Relaxed surfaces of AgGaSeS (Cc)

Miller indices refer to the conventional cell with roughly a = 8.4 Å, b = 8.4 Å, c = 6.8 Å, beta = 127.2°. A slab's termination, or an adsorbate's site, needn't be the most stable one. Unless it was free, the lattice is the bulk crystal's, which may come from another functional.

A (110) slab (6 Ag, 6 Ga, 6 S and 6 Se atoms), relaxed in r2SCAN with the first 10 atoms held:
24
Lattice="5.8877 0 0 -2.8764 6.0619 0 0 0 29.1991" pbc="T T F"
Se 2.189 5.61 11.642
Ag 3.851 3.672 12.379
Se 2.018 1.816 13.054
Ag 0.707 5.893 13.875
S -0.766 3.96 14.571
Ga 0.682 2.233 15.013
S 5.371 0.365 15.613
Ga 3.701 4.585 16.268
Se 2.173 2.809 16.821
Ag 3.835 0.87 17.557
Se 1.63 4.437 7.609
Ag -2.301 5.814 8.139
Ag 3.396 3.05 8.957
S 2.255 0.791 9.452
Ga 0.784 4.995 9.749
S -0.491 3.172 10.44
Ga 0.707 1.317 11.093
Se -0.885 5.081 18.228
Ag 0.844 3.266 19.129
S 5.229 1.263 19.662
Ga -2.176 5.483 20.231
Ga 3.365 1.69 20.813
S 2.47 3.723 20.992
Se 2.228 0.027 21.947

A (010) slab (6 Ag, 6 Ga, 6 S and 6 Se atoms), relaxed in r2SCAN:
24
Lattice="6.7097 0 0 -1.6616 6.6076 0 0 0 25.1466" pbc="T T F"
Se 2.423 1.08 6.778
S 4.792 4.017 7.581
Ag -1.235 6.471 7.845
Ga 2.788 3.021 7.939
Ag 3.089 0.275 9.184
S 1.402 4.206 9.271
Ga -0.759 3.411 9.442
Se 5.673 1.023 9.687
Ag 2.494 3.281 11.39
Se 4.954 4.305 11.462
S 2.226 0.753 11.61
Ga 0.019 0.1 11.651
Ga 3.374 0.1 13.495
S 5.581 0.753 13.537
Se 1.599 4.305 13.685
Ag 5.849 3.281 13.756
Se 2.319 1.023 15.46
Ga 2.596 3.411 15.704
S 4.757 4.206 15.876
Ag 6.444 0.275 15.963
Ga -0.567 3.021 17.208
Ag 2.12 6.471 17.301
S 1.437 4.017 17.565
Se 5.778 1.08 18.369

A (110) slab (6 Ag, 6 Ga, 6 S and 6 Se atoms), relaxed in r2SCAN with the first 10 atoms held:
24
Lattice="5.8877 0 0 -2.8764 6.0619 0 0 0 29.2398" pbc="T T F"
Ag 3.599 2.633 11.683
S 2.126 0.699 12.379
Ga 0.698 5.034 12.821
S -0.501 3.166 13.421
Ga 0.706 1.325 14.076
Se 2.189 5.61 14.629
Ag 3.851 3.672 15.365
Se 2.018 1.816 16.04
Ag 0.707 5.893 16.861
S -0.766 3.96 17.557
S 2.184 3.487 7.266
S -0.531 5.891 8.081
Ga 3.246 1.86 8.273
Ga 0.74 4.161 8.85
Se -0.7 2.271 9.525
Ag 0.963 0.254 10.139
Se 2.014 4.612 10.867
Ga 0.677 2.244 17.99
S 5.395 0.346 18.579
Ga -2.097 4.629 19.339
Se 2.325 2.694 19.718
Ag 3.478 0.323 20.147
Ag 0.584 3.718 21.129
Se -1.312 5.224 21.496

A (11-1) slab (6 Ag, 6 Ga, 6 S and 6 Se atoms), relaxed in r2SCAN with the first 8 atoms held:
24
Lattice="5.8877 0 0 -2.8923 6.1195 0 0 0 28.8392" pbc="T T F"
Ag -2.304 4.931 12.33
S 2.375 0.567 12.805
Ag 0.839 2.481 13.413
S 2.11 4.49 14.337
Ga 3.582 0.14 14.712
Se 4.894 2.064 15.343
Ga 3.558 3.944 16.034
Se -0.839 5.781 16.509
S -0.215 3.878 7.468
Ag 3.755 2.61 7.971
Ag -1.816 5.414 8.603
S 2.047 1.571 9.243
Ga 0.618 3.415 9.491
Se 2.002 5.303 10.204
Ga 3.579 1.08 10.914
Se -0.812 2.905 11.393
Ag 0.564 1.711 17.489
S 2.374 3.453 17.932
Ag 0.619 5.141 18.641
S 4.859 1.137 19.359
Ga 3.553 3.03 19.869
Ga 0.875 0.796 20.467
Se -0.978 4.82 20.72
Se 1.973 2.511 21.563

A (20-1) slab (6 Ag, 6 Ga, 6 S and 6 Se atoms), relaxed in r2SCAN with the first 8 atoms held:
24
Lattice="6.7686 0 0 -1.6333 6.5686 0 0 0 25.087" pbc="T T F"
Se 2.29 4.944 11.357
Ga 4.561 5.736 11.473
Ag 1.885 2.29 11.585
S 6.266 1.458 11.651
Se -1.184 4.775 13.436
Ga 5.364 2.38 13.552
S 3.157 1.758 13.73
Ag 1.294 5.809 13.664
Se -0.319 1.799 6.798
S 1.994 4.835 7.52
Ga 1.506 2.656 7.88
Ag 4.225 6.104 7.873
Se 3.061 1.567 9.309
Ag 5.715 2.382 9.254
Ga 1.098 5.742 9.398
S -1.071 5.004 9.617
Se -0.179 1.578 15.455
Ga 2.066 2.463 15.635
S 2.275 4.764 15.796
Ag 4.829 5.461 15.959
Ga 0.807 5.774 17.177
Ag 5.197 2.79 17.3
Se 2.907 1.501 17.67
S -0.918 4.973 18.208
